Relaxed crystal structures

CuPI5 (P-42m), relaxed in r2SCAN+rVV10:
{"group": "P-42m", "cell": {"a": 7.783, "c": 4.661}, "sites": [["Cu", "1a", 0, 0, 0], ["P", "1c", 0, 0, 0.5], ["I", "1d", 0.5, 0.5, 0], ["I", "4n", 0.2206, 0.2206, 0.249]]}

CuPI5 (P-1), relaxed in r2SCAN+rVV10:
{"group": "P-1", "cell": {"a": 11.423, "b": 8.171, "c": 7.073, "alpha": 54.18, "beta": 74.87, "gamma": 80.51}, "sites": [["Cu", "2i", 0.1067, 0.9288, 0.0895], ["P", "2i", 0.2717, 0.0336, 0.7935], ["I", "2i", 0.0033, 0.2674, -0.0061], ["I", "2i", 0.18, 0.7202, 0.4657], ["I", "2i", 0.2215, 0.2334, 0.3968], ["I", "2i", 0.4092, 0.2459, 0.7756], ["I", "2i", 0.4037, 0.7533, 0.8149]]}

CuPI5 (P21), relaxed in r2SCAN+rVV10:
{"group": "P2_1", "cell": {"a": 5.711, "b": 5.691, "c": 15.715, "beta": 102.7}, "sites": [["Cu", "2a", 0.246, 0.25, 0.0007], ["P", "2a", 0.6278, 0.0678, 0.3388], ["I", "2a", 0.5619, -0.0012, 0.101], ["I", "2a", 0.0606, 0.5008, 0.1023], ["I", "2a", 0.1842, 0.0152, 0.3048], ["I", "2a", 0.6688, 0.4941, 0.3066], ["I", "2a", 0.7454, 0.047, 0.4974]]}

CuPI5 (P3), relaxed in r2SCAN+rVV10:
{"group": "P3", "cell": {"a": 7.174, "c": 34.825}, "sites": [["I", "1a", 0, 0, 0], ["I", "1b", "1/3", "2/3", 0.0007], ["I", "1c", "2/3", "1/3", -0.0007], ["Cu", "3d", 0.667, 0.0015, 0.0336], ["Cu", "1a", 0, 0, 0.0738], ["Cu", "1b", "1/3", "2/3", 0.0745], ["Cu", "1c", "2/3", "1/3", 0.0732], ["I", "3d", 0.6674, 0.0013, 0.1081], ["I", "3d", 0.6662, 0.001, 0.2085], ["I", "3d", 0.667, -0.0113, 0.2862], ["I", "3d", 0.6833, 0.0264, 0.3845], ["P", "1c", "2/3", "1/3", 0.3519], ["I", "3d", 0.3105, 0.9684, 0.4871], ["P", "1b", "1/3", "2/3", 0.4569], ["I", "3d", 0.6901, 0.0322, 0.5907], ["P", "1c", "2/3", "1/3", 0.5605], ["I", "3d", 0.31, 0.9678, 0.6942], ["P", "1b", "1/3", "2/3", 0.664], ["I", "3d", 0.6913, 0.0329, 0.7977], ["P", "1c", "2/3", "1/3", 0.7675], ["I", "3d", 0.3172, 0.9711, 0.9014], ["P", "1b", "1/3", "2/3", 0.8709]]}

CuI2 (P42/nmc), relaxed in r2SCAN+rVV10:
{"group": "P4_2/nmc", "origin": 1, "cell": {"a": 3.944, "c": 12.295}, "sites": [["Cu", "2a", 0, 0, 0], ["I", "4d", 0, 0.5, 0.1292]]}

CuPI5 (P1), relaxed in r2SCAN+rVV10:
{"group": "P1", "cell": {"a": 5.762, "b": 5.764, "c": 30.236, "alpha": 80.82, "beta": 86.27, "gamma": 89.03}, "sites": [["Cu", "1a", 0.99, 0.99, 0], ["Cu", "1a", 0.4894, 0.4871, 0.0031], ["I", "1a", 0.2149, 0.1902, 0.0531], ["I", "1a", 0.7301, 0.7015, 0.0532], ["I", "1a", 0.2651, 0.7835, 0.9499], ["I", "1a", 0.7512, 0.2828, 0.9492], ["P", "1a", 0.4233, 0.3268, 0.1952], ["I", "1a", 0.6836, 0.1224, 0.1462], ["I", "1a", 0.1943, 0.6113, 0.1461], ["I", "1a", 0.6479, 0.5262, 0.2444], ["I", "1a", 0.1668, 0.0454, 0.2443], ["I", "1a", 0.6372, 0.949, 0.3361], ["I", "1a", 0.1161, 0.4702, 0.3361], ["Cu", "1a", 0.3611, 1.1695, 0.3849], ["Cu", "1a", -0.1413, 0.6635, 0.3918], ["I", "1a", 0.5829, 0.3644, 0.4394], ["I", "1a", 0.1032, 0.8838, 0.4393], ["P", "1a", 0.7993, 0.51, 0.5793], ["I", "1a", 0.0644, 0.2998, 0.531], ["I", "1a", 0.5651, 0.7999, 0.5309], ["I", "1a", 0.0198, 0.7046, 0.6304], ["I", "1a", 0.5443, 0.229, 0.6308], ["I", "1a", 0.4775, 0.6439, 0.723], ["I", "1a", 0.0055, 1.116, 0.7231], ["P", "1a", 0.271, 0.883, 0.7753], ["P", "1a", 0.0107, 0.6083, 0.8049], ["I", "1a", 0.8114, 0.8711, 0.8528], ["I", "1a", 0.2971, 0.3838, 0.8528]]}

CuPI5 (P-1), relaxed in r2SCAN+rVV10:
{"group": "P-1", "cell": {"a": 7.048, "b": 7.066, "c": 35.444, "alpha": 89.72, "beta": 90.37, "gamma": 119.93}, "sites": [["Cu", "2i", 0.6634, -0.0001, 0.0234], ["I", "2i", 0.3244, -0.0006, 0.0484], ["I", "2i", 0.0067, 0.3435, 0.0443], ["I", "2i", 0.6631, 0.656, 0.0442], ["Cu", "2i", -0.009, 0.3319, 0.1159], ["Cu", "2i", 0.6581, 0.6663, 0.1158], ["I", "2i", -0.0005, -0.0014, 0.1403], ["I", "2i", 0.3246, 0.6766, 0.1392], ["I", "2i", 0.6467, 0.3215, 0.1392], ["P", "2i", 0.328, -0.0015, 0.2154], ["I", "2i", 0.3175, 0.3119, 0.2445], ["I", "2i", 0.0153, 0.6729, 0.2445], ["I", "2i", 0.6548, 0.0099, 0.2444], ["P", "2i", 0.6641, 0.6639, 0.3181], ["I", "2i", 0.6864, 0.3571, 0.3478], ["I", "2i", 0.9741, 0.9918, 0.3472], ["I", "2i", 0.337, 0.6433, 0.3479], ["P", "2i", 0.3354, -0.0012, 0.4213], ["I", "2i", 0.3291, 0.3092, 0.4522], ["I", "2i", 0.0269, 0.6743, 0.4512], ["I", "2i", 0.6612, 0.0077, 0.4493]]}

CuPI5 (P1), relaxed in r2SCAN+rVV10:
{"group": "P1", "cell": {"a": 6.958, "b": 6.934, "c": 18.27, "alpha": 90.13, "beta": 89.86, "gamma": 120.22}, "sites": [["I", "1a", 0.675, 0, 0], ["I", "1a", -0.0026, 0.6753, -0.005], ["I", "1a", 0.3221, 0.3246, -0.0058], ["Cu", "1a", 0.3265, 0.6638, 0.05], ["Cu", "1a", 0.6615, 0.3356, 0.0501], ["I", "1a", 0.021, -0.0008, 0.194], ["I", "1a", 0.3082, 0.6434, 0.1899], ["I", "1a", 0.6618, 0.3515, 0.1901], ["Cu", "1a", 0.6695, -0.002, 0.2199], ["P", "1a", 0.6653, -0.0021, 0.3447], ["I", "1a", 0.675, 0.6766, 0.3988], ["I", "1a", 0.9867, 0.3307, 0.3987], ["I", "1a", 0.3361, 0.9878, 0.4008], ["P", "1a", 0.3306, 0.3317, 0.5455], ["I", "1a", 0.3154, 0.6474, 0.6029], ["I", "1a", 0.0145, 0, 0.6026], ["I", "1a", 0.6606, 0.3474, 0.6026], ["P", "1a", 0.6637, 0, 0.7488], ["I", "1a", 0.6679, 0.6801, 0.8061], ["I", "1a", 0.9828, 0.326, 0.8063], ["I", "1a", 0.3388, 0.9944, 0.806]]}

CuPI5 (P1), relaxed in r2SCAN+rVV10:
{"group": "P1", "cell": {"a": 7.116, "b": 7.055, "c": 64.515, "alpha": 89.33, "beta": 89.98, "gamma": 120.29}, "sites": [["I", "1a", 0.333, 0, 0], ["I", "1a", -0.003, 0.3312, 0.0004], ["I", "1a", 0.6636, 0.6641, -0.0001], ["Cu", "1a", -0.0006, -0.0056, 0.0153], ["Cu", "1a", 0.3312, 0.6628, 0.0155], ["Cu", "1a", 0.6645, 0.3313, 0.0157], ["I", "1a", -0.0162, -0.0099, 0.0549], ["I", "1a", 0.3435, 0.6712, 0.055], ["I", "1a", 0.6626, 0.3102, 0.0552], ["Cu", "1a", -0.0022, 0.6558, 0.0688], ["Cu", "1a", 0.3296, 0.3213, 0.0688], ["I", "1a", 0.6639, -0.0159, 0.1064], ["I", "1a", 0.9808, 0.6399, 0.1078], ["I", "1a", 0.3245, 0.3277, 0.1078], ["Cu", "1a", 0.3242, -0.0179, 0.1195], ["Cu", "1a", 0.6484, -0.0213, 0.1459], ["I", "1a", 0.3092, -0.0229, 0.1592], ["I", "1a", -0.0081, 0.3208, 0.1576], ["I", "1a", 0.6484, 0.6334, 0.1576], ["Cu", "1a", -0.0244, 0.2964, 0.1965], ["Cu", "1a", 0.6512, 0.6472, 0.1965], ["I", "1a", -0.0118, -0.0302, 0.2109], ["I", "1a", 0.3106, 0.649, 0.2094], ["I", "1a", 0.6317, 0.2912, 0.2095], ["Cu", "1a", 0.3159, 0.6304, 0.2498], ["Cu", "1a", 0.6501, 0.2988, 0.2499], ["I", "1a", 0.6617, -0.0374, 0.2618], ["I", "1a", -0.016, 0.6404, 0.2623], ["I", "1a", 0.3065, 0.2857, 0.2623], ["P", "1a", -0.021, -0.0427, 0.3042], ["I", "1a", 0.9673, 0.2699, 0.3201], ["I", "1a", 0.6647, 0.629, 0.3203], ["I", "1a", 0.3016, -0.0329, 0.3201], ["P", "1a", 0.3092, 0.6183, 0.3605], ["I", "1a", 0.3253, 0.3064, 0.3768], ["I", "1a", 0.616, 0.9442, 0.3768], ["I", "1a", -0.0173, 0.5977, 0.3767], ["P", "1a", -0.0297, -0.0576, 0.4171], ["I", "1a", 0.9517, 0.2493, 0.4333], ["I", "1a", 0.6616, 0.612, 0.4334], ["I", "1a", 0.2945, -0.041, 0.4333], ["P", "1a", 0.301, 0.6031, 0.4736], ["I", "1a", 0.3175, 0.2917, 0.4899], ["I", "1a", 0.6072, 0.9289, 0.49], ["I", "1a", -0.0257, 0.5818, 0.4898], ["P", "1a", -0.0384, -0.0733, 0.5302], ["I", "1a", 0.9427, 0.2334, 0.5464], ["I", "1a", 0.653, 0.5962, 0.5465], ["I", "1a", 0.2859, -0.0566, 0.5464], ["P", "1a", 0.2918, 0.5869, 0.5867], ["I", "1a", 0.3082, 0.2755, 0.603], ["I", "1a", 0.5979, 0.9127, 0.603], ["I", "1a", -0.035, 0.5654, 0.6029], ["P", "1a", -0.0482, -0.0901, 0.6432], ["I", "1a", 0.9325, 0.2164, 0.6595], ["I", "1a", 0.6433, 0.5793, 0.6595], ["I", "1a", 0.2761, -0.0734, 0.6594], ["P", "1a", 0.2814, 0.5695, 0.6997], ["I", "1a", 0.2978, 0.258, 0.716], ["I", "1a", 0.5872, 0.8953, 0.7161], ["I", "1a", -0.0456, 0.5476, 0.7159], ["P", "1a", -0.0589, -0.1082, 0.7562], ["I", "1a", 0.9215, 0.1983, 0.7725], ["I", "1a", 0.6326, 0.5612, 0.7726], ["I", "1a", 0.2651, -0.0913, 0.7725], ["P", "1a", 0.2703, 0.5511, 0.8128], ["I", "1a", 0.2887, 0.2414, 0.8292], ["I", "1a", 0.5765, 0.8781, 0.8289], ["I", "1a", -0.057, 0.528, 0.829], ["P", "1a", -0.0697, -0.1244, 0.8693], ["I", "1a", 0.9194, 0.1832, 0.8862], ["I", "1a", 0.6204, 0.5507, 0.8861], ["I", "1a", 0.2534, -0.1154, 0.8849], ["I", "1a", 1.0056, 0.852, 0.9432], ["I", "1a", 0.2624, 0.3523, 0.9427], ["I", "1a", 0.5082, 0.8522, 0.9425], ["I", "1a", 0.7593, 0.352, 0.9427]]}

CuPI5 (P3), relaxed in HSE06+D3:
{"group": "P3", "cell": {"a": 7.125, "c": 33.925}, "sites": [["I", "1a", 0, 0, -0.0011], ["I", "1b", "1/3", "2/3", 0], ["I", "1c", "2/3", "1/3", -0.0021], ["Cu", "3d", 0.6674, 0.002, 0.032], ["Cu", "1a", 0, 0, 0.0756], ["Cu", "1b", "1/3", "2/3", 0.0765], ["Cu", "1c", "2/3", "1/3", 0.0747], ["I", "3d", 0.6678, 0.0021, 0.1094], ["I", "3d", 0.666, 0.0014, 0.2097], ["I", "3d", 0.667, -0.0128, 0.2885], ["I", "3d", 0.6888, 0.0319, 0.3887], ["P", "1c", "2/3", "1/3", 0.3556], ["I", "3d", 0.3073, 0.9646, 0.4909], ["P", "1b", "1/3", "2/3", 0.4597], ["I", "3d", 0.6935, 0.036, 0.5937], ["P", "1c", "2/3", "1/3", 0.5626], ["I", "3d", 0.3069, 0.9642, 0.6965], ["P", "1b", "1/3", "2/3", 0.6653], ["I", "3d", 0.6952, 0.0368, 0.7993], ["P", "1c", "2/3", "1/3", 0.7682], ["I", "3d", 0.3183, 0.9699, 0.9023], ["P", "1b", "1/3", "2/3", 0.8708]]}

CuPI5 (P21), relaxed in HSE06+D3:
{"group": "P2_1", "cell": {"a": 5.548, "b": 5.554, "c": 15.532, "beta": 102.29}, "sites": [["Cu", "2a", 0.2449, 0.25, 0.0006], ["P", "2a", 0.6298, 0.0605, 0.34], ["I", "2a", 0.5633, -0.001, 0.105], ["I", "2a", 0.0626, 0.501, 0.1068], ["I", "2a", 0.1787, 0.0075, 0.3064], ["I", "2a", 0.6697, 0.4922, 0.3078], ["I", "2a", 0.7465, 0.0421, 0.4988]]}

CuPI5 (Pnnm), relaxed in r2SCAN+rVV10:
{"group": "Pnnm", "cell": {"a": 6.971, "b": 12.496, "c": 11.997}, "sites": [["Cu", "4g", 0.0881, 0.0932, 0], ["P", "4g", 0.0328, 0.2661, 0], ["I", "4e", 0, 0, 0.1835], ["I", "4g", 0.346, 0.366, 0], ["I", "4g", 0.4786, 0.1104, 0], ["I", "8h", 0.137, 0.6559, 0.1608]]}
